Relaxed structures from a DFT study of CH3C(O)CHCHCHCHCH adsorbed on Mo(110)

They can include metastable forms and reference structures, such as a clean host or a free molecule. Learned potentials proposed many of the starting structures, and made any amorphous part.

A slab (C7H8Mo64O), relaxed in rev-vdW-DF2 with the first 32 atoms held:
80
Lattice="10.9074 0 0 -3.6358 10.2836 0 0 0 25" pbc="T T F"
Mo 0 0 6
Mo 2.727 0 6
Mo 5.454 0 6
Mo 8.181 0 6
Mo -0.909 2.571 6
Mo 1.818 2.571 6
Mo 4.545 2.571 6
Mo 7.272 2.571 6
Mo -1.818 5.142 6
Mo 0.909 5.142 6
Mo 3.636 5.142 6
Mo 6.363 5.142 6
Mo -2.727 7.713 6
Mo 0 7.713 6
Mo 2.727 7.713 6
Mo 5.454 7.713 6
Mo 0.909 1.285 8.226
Mo 3.636 1.285 8.226
Mo 6.363 1.285 8.226
Mo 9.089 1.285 8.226
Mo 0 3.856 8.226
Mo 2.727 3.856 8.226
Mo 5.454 3.856 8.226
Mo 8.181 3.856 8.226
Mo -0.909 6.427 8.226
Mo 1.818 6.427 8.226
Mo 4.545 6.427 8.226
Mo 7.272 6.427 8.226
Mo -1.818 8.998 8.226
Mo 0.909 8.998 8.226
Mo 3.636 8.998 8.226
Mo 6.363 8.998 8.226
Mo 5.457 0.041 10.427
Mo 4.554 2.61 10.434
Mo 9.076 5.122 10.441
Mo 3.633 5.173 10.442
Mo 2.734 0.004 10.476
Mo -0.901 2.554 10.478
Mo 1.832 2.56 10.479
Mo 7.281 2.566 10.459
Mo 0.92 5.145 10.493
Mo 6.368 5.146 10.468
Mo 0.01 7.701 10.479
Mo 2.719 7.734 10.472
Mo 5.455 7.706 10.462
Mo 8.185 7.692 10.47
Mo 4.553 10.275 10.46
Mo 7.27 10.256 10.453
Mo 6.389 1.276 12.566
Mo 9.065 1.261 12.623
Mo -0.062 3.784 12.611
Mo 5.47 3.843 12.575
Mo 8.163 3.828 12.606
Mo -0.943 6.367 12.645
Mo 4.5 6.408 12.587
Mo 7.278 6.399 12.603
Mo -1.856 8.94 12.601
Mo 3.686 8.985 12.611
Mo 6.347 8.977 12.604
Mo 0.846 1.234 12.694
Mo 3.642 1.29 12.691
Mo 2.715 3.824 12.656
Mo 1.794 6.397 12.715
Mo 0.946 9.032 12.664
C 1.324 3.047 14.149
O 0.418 6.522 14.348
C 2.479 0.897 14.489
C -0.286 8.831 14.48
C 2.574 2.369 14.575
H 1.457 0.468 14.709
C 0.772 7.839 14.672
H -1.35 8.461 14.654
C -0.019 10.264 14.673
H 0.771 3.597 14.942
H 4.407 0.287 15.368
H 3.182 2.814 15.378
H 2.58 7.232 15.674
C 1.731 7.913 15.834
H 2.132 8.928 15.959
H 1.215 7.617 16.766

A slab (C7H8Mo64O), relaxed in rev-vdW-DF2 with the first 32 atoms held:
80
Lattice="10.9074 0 0 -3.6358 10.2836 0 0 0 25" pbc="T T F"
Mo 0 0 6
Mo 2.727 0 6
Mo 5.454 0 6
Mo 8.181 0 6
Mo -0.909 2.571 6
Mo 1.818 2.571 6
Mo 4.545 2.571 6
Mo 7.272 2.571 6
Mo -1.818 5.142 6
Mo 0.909 5.142 6
Mo 3.636 5.142 6
Mo 6.363 5.142 6
Mo -2.727 7.713 6
Mo 0 7.713 6
Mo 2.727 7.713 6
Mo 5.454 7.713 6
Mo 0.909 1.285 8.226
Mo 3.636 1.285 8.226
Mo 6.363 1.285 8.226
Mo 9.089 1.285 8.226
Mo 0 3.856 8.226
Mo 2.727 3.856 8.226
Mo 5.454 3.856 8.226
Mo 8.181 3.856 8.226
Mo -0.909 6.427 8.226
Mo 1.818 6.427 8.226
Mo 4.545 6.427 8.226
Mo 7.272 6.427 8.226
Mo -1.818 8.998 8.226
Mo 0.909 8.998 8.226
Mo 3.636 8.998 8.226
Mo 6.363 8.998 8.226
Mo -1.8 5.143 10.448
Mo 3.662 5.158 10.449
Mo 1.817 10.267 10.426
Mo 8.175 0.003 10.482
Mo 10.89 0.018 10.481
Mo -0.895 2.584 10.461
Mo 1.814 2.578 10.492
Mo 4.512 2.607 10.456
Mo 7.288 2.584 10.479
Mo 0.928 5.14 10.473
Mo 6.392 5.157 10.451
Mo -0.001 7.705 10.451
Mo 2.739 7.711 10.455
Mo 5.446 7.728 10.48
Mo 8.176 7.717 10.47
Mo -0.924 10.281 10.457
Mo 6.215 1.235 12.542
Mo 3.615 1.139 12.576
Mo -0.035 3.875 12.613
Mo -0.932 6.376 12.594
Mo 1.824 6.434 12.618
Mo 7.241 6.407 12.586
Mo 4.55 6.506 12.582
Mo -1.836 8.942 12.585
Mo 0.881 8.944 12.565
Mo 6.432 8.986 12.618
Mo 9.132 1.312 12.704
Mo 0.883 1.357 12.694
Mo 5.445 3.811 12.693
Mo 8.102 3.758 12.723
Mo 2.738 3.998 12.718
Mo 3.666 9.082 12.678
C 7.62 0.647 14.121
O 2.52 1.714 14.246
C 7.875 2.062 14.546
C 5.356 2.555 14.499
C 6.748 3.089 14.588
C 2.779 3.017 14.71
C 4.182 3.464 14.675
H 5.222 1.503 14.822
H 4.082 10.162 14.915
H 6.92 3.893 15.321
H 4.353 4.335 15.319
H 8.559 2.188 15.399
H 0.843 3.244 15.62
C 1.902 3.426 15.862
H 2.025 4.494 16.085
H 2.16 2.842 16.765

A slab (C7H8Mo64O), relaxed in rev-vdW-DF2 with the first 32 atoms held:
80
Lattice="10.9074 0 0 -3.6358 10.2836 0 0 0 25" pbc="T T F"
Mo 0 0 6
Mo 2.727 0 6
Mo 5.454 0 6
Mo 8.181 0 6
Mo -0.909 2.571 6
Mo 1.818 2.571 6
Mo 4.545 2.571 6
Mo 7.272 2.571 6
Mo -1.818 5.142 6
Mo 0.909 5.142 6
Mo 3.636 5.142 6
Mo 6.363 5.142 6
Mo -2.727 7.713 6
Mo 0 7.713 6
Mo 2.727 7.713 6
Mo 5.454 7.713 6
Mo 0.909 1.285 8.226
Mo 3.636 1.285 8.226
Mo 6.363 1.285 8.226
Mo 9.089 1.285 8.226
Mo 0 3.856 8.226
Mo 2.727 3.856 8.226
Mo 5.454 3.856 8.226
Mo 8.181 3.856 8.226
Mo -0.909 6.427 8.226
Mo 1.818 6.427 8.226
Mo 4.545 6.427 8.226
Mo 7.272 6.427 8.226
Mo -1.818 8.998 8.226
Mo 0.909 8.998 8.226
Mo 3.636 8.998 8.226
Mo 6.363 8.998 8.226
Mo 1.801 2.554 10.432
Mo 7.239 2.569 10.445
Mo 0.025 7.735 10.436
Mo 5.464 7.735 10.44
Mo 5.457 0.011 10.469
Mo 8.179 0.01 10.466
Mo 10.906 -0.001 10.465
Mo 4.515 2.569 10.458
Mo 9.984 2.581 10.473
Mo 3.628 5.14 10.477
Mo 6.367 5.135 10.457
Mo -1.819 5.154 10.457
Mo 0.91 5.155 10.506
Mo -2.699 7.723 10.463
Mo 2.723 7.717 10.467
Mo -0.902 10.28 10.469
Mo 0.917 1.265 12.596
Mo 3.63 1.289 12.601
Mo 6.359 1.286 12.597
Mo 9.081 1.26 12.601
Mo 0.027 3.763 12.591
Mo 4.529 6.499 12.583
Mo 7.224 6.487 12.588
Mo -1.812 8.979 12.607
Mo 0.912 8.959 12.611
Mo 3.62 9.016 12.614
Mo 6.345 9.02 12.608
Mo 2.758 3.815 12.681
Mo 5.493 3.892 12.688
Mo 8.21 3.88 12.665
Mo -0.923 6.394 12.711
Mo 1.765 6.46 12.72
C -1.291 4.863 14.198
O 2.213 5.158 14.345
C 7.134 4.971 14.488
C 4.617 5.058 14.519
H 7.157 6.124 14.572
H 4.63 6.203 14.631
H -0.391 4.36 14.668
C 8.409 4.364 14.823
C 3.307 4.452 14.789
C 5.848 4.371 14.858
H 5.847 3.529 15.557
H 8.447 3.545 15.552
H 2.064 3.089 15.879
C 3.042 3.577 15.981
H 3.806 2.795 16.079
H 3.041 4.184 16.906

A slab (C7H8Mo64O), relaxed in rev-vdW-DF2 with the first 32 atoms held:
80
Lattice="10.9074 0 0 -3.6358 10.2836 0 0 0 25" pbc="T T F"
Mo 0 0 6
Mo 2.727 0 6
Mo 5.454 0 6
Mo 8.181 0 6
Mo -0.909 2.571 6
Mo 1.818 2.571 6
Mo 4.545 2.571 6
Mo 7.272 2.571 6
Mo -1.818 5.142 6
Mo 0.909 5.142 6
Mo 3.636 5.142 6
Mo 6.363 5.142 6
Mo -2.727 7.713 6
Mo 0 7.713 6
Mo 2.727 7.713 6
Mo 5.454 7.713 6
Mo 0.909 1.285 8.226
Mo 3.636 1.285 8.226
Mo 6.363 1.285 8.226
Mo 9.089 1.285 8.226
Mo 0 3.856 8.226
Mo 2.727 3.856 8.226
Mo 5.454 3.856 8.226
Mo 8.181 3.856 8.226
Mo -0.909 6.427 8.226
Mo 1.818 6.427 8.226
Mo 4.545 6.427 8.226
Mo 7.272 6.427 8.226
Mo -1.818 8.998 8.226
Mo 0.909 8.998 8.226
Mo 3.636 8.998 8.226
Mo 6.363 8.998 8.226
Mo -1.798 5.143 10.44
Mo 3.666 5.154 10.438
Mo 2.73 7.716 10.445
Mo 1.791 10.282 10.447
Mo 7.246 10.28 10.437
Mo 8.165 0.016 10.466
Mo 1.837 2.557 10.473
Mo 4.538 2.578 10.52
Mo 7.258 2.593 10.478
Mo 9.995 2.571 10.454
Mo 0.934 5.129 10.475
Mo 6.385 5.149 10.466
Mo 0.003 7.706 10.46
Mo 5.454 7.722 10.452
Mo 8.179 7.713 10.472
Mo -0.933 10.274 10.456
Mo 0.875 1.316 12.629
Mo 9.119 1.276 12.602
Mo 8.23 3.837 12.649
Mo -0.082 3.909 12.579
Mo -0.896 6.441 12.605
Mo 1.841 6.405 12.618
Mo 4.53 6.475 12.589
Mo 7.284 6.468 12.561
Mo -1.835 8.986 12.575
Mo 0.916 8.955 12.581
Mo 3.621 9.003 12.595
Mo 6.348 9.015 12.6
Mo 3.588 1.181 12.688
Mo 6.339 1.253 12.697
Mo 5.455 3.953 12.712
Mo 2.772 3.927 12.774
C 2.123 2.19 14.138
O 6.998 3.863 14.364
C 4.911 1.952 14.5
H 1.129 1.882 14.612
C 4.241 3.292 14.687
H 4.237 1.111 14.815
C 7.314 2.605 14.819
C 6.269 1.651 14.92
C 2.799 3.207 14.88
H 4.739 4.028 15.331
H 9.303 3.196 15.446
H 6.464 0.738 15.486
H 2.317 3.789 15.671
H 8.881 1.499 15.822
C 8.491 2.526 15.759
H 8.156 2.832 16.768
